Relaxed structures from a DFT study of a free-standing 0.39 nm thick (001) film of WSi2 (I4/mmm); 3 atomic layers, both faces Si-terminated and cut 1.29 Å above the next W layer

They can include metastable forms, forms that only their symmetry keeps from distorting, and reference structures, such as a clean host or a free molecule. Many lattices were held, and may come from another functional.

A film (2 Si and 1 W atoms), relaxed in PBEsol:
3
Lattice="3.2138 0 0 0 3.2138 0 0 0 17.6" pbc="T T F"
Si 0 0 7.56
W 1.607 1.607 8.8
Si 0 0 10.04

A film (2 Si and 1 W atoms), relaxed in r2SCAN:
3
Lattice="3.2138 0 0 0 3.2138 0 0 0 17.6" pbc="T T F"
Si 0 0 7.567
W 1.607 1.607 8.8
Si 0 0 10.033
